Relaxed surfaces of SrGeAu2Se4 (C2221)

Miller indices refer to the conventional cell with roughly a = 6.7 Å, b = 11.1 Å, c = 11.1 Å. A slab's termination, or an adsorbate's site, needn't be the most stable one. Unless it was free, the lattice is the bulk crystal's, which may come from another functional.

A (010) slab (8 Au, 4 Ge, 16 Se and 4 Sr atoms), relaxed in r2SCAN+rVV10:
32
Lattice="6.8532 0 0 0 11.0335 0 0 0 26.7164" pbc="T T F"
Sr 0 8.275 8.344
Se 1.116 0.049 8.562
Se 5.737 5.467 8.562
Au 3.693 6.457 9.507
Au 3.16 10.094 9.507
Ge 6.649 0.103 10.586
Ge 0.205 5.414 10.586
Se 1.681 7.351 10.607
Se 5.172 9.199 10.607
Se 5.29 2.037 10.683
Se 1.563 3.48 10.683
Au 3.247 1.065 11.606
Au 3.607 4.452 11.606
Se 5.611 5.568 12.486
Se 1.242 10.982 12.486
Sr 3.427 8.275 13.298
Sr 0 2.758 13.418
Se 4.669 0.051 14.231
Se 2.184 5.466 14.231
Au 0.18 6.582 15.111
Au 6.673 9.968 15.111
Se 4.989 7.554 16.033
Se 1.864 8.997 16.033
Se 1.746 1.834 16.109
Se 5.108 3.683 16.109
Ge 3.631 5.62 16.131
Ge 3.222 10.931 16.131
Au 6.586 0.94 17.21
Au 0.267 4.577 17.21
Se 2.31 5.566 18.155
Se 4.543 10.984 18.155
Sr 3.427 2.758 18.373
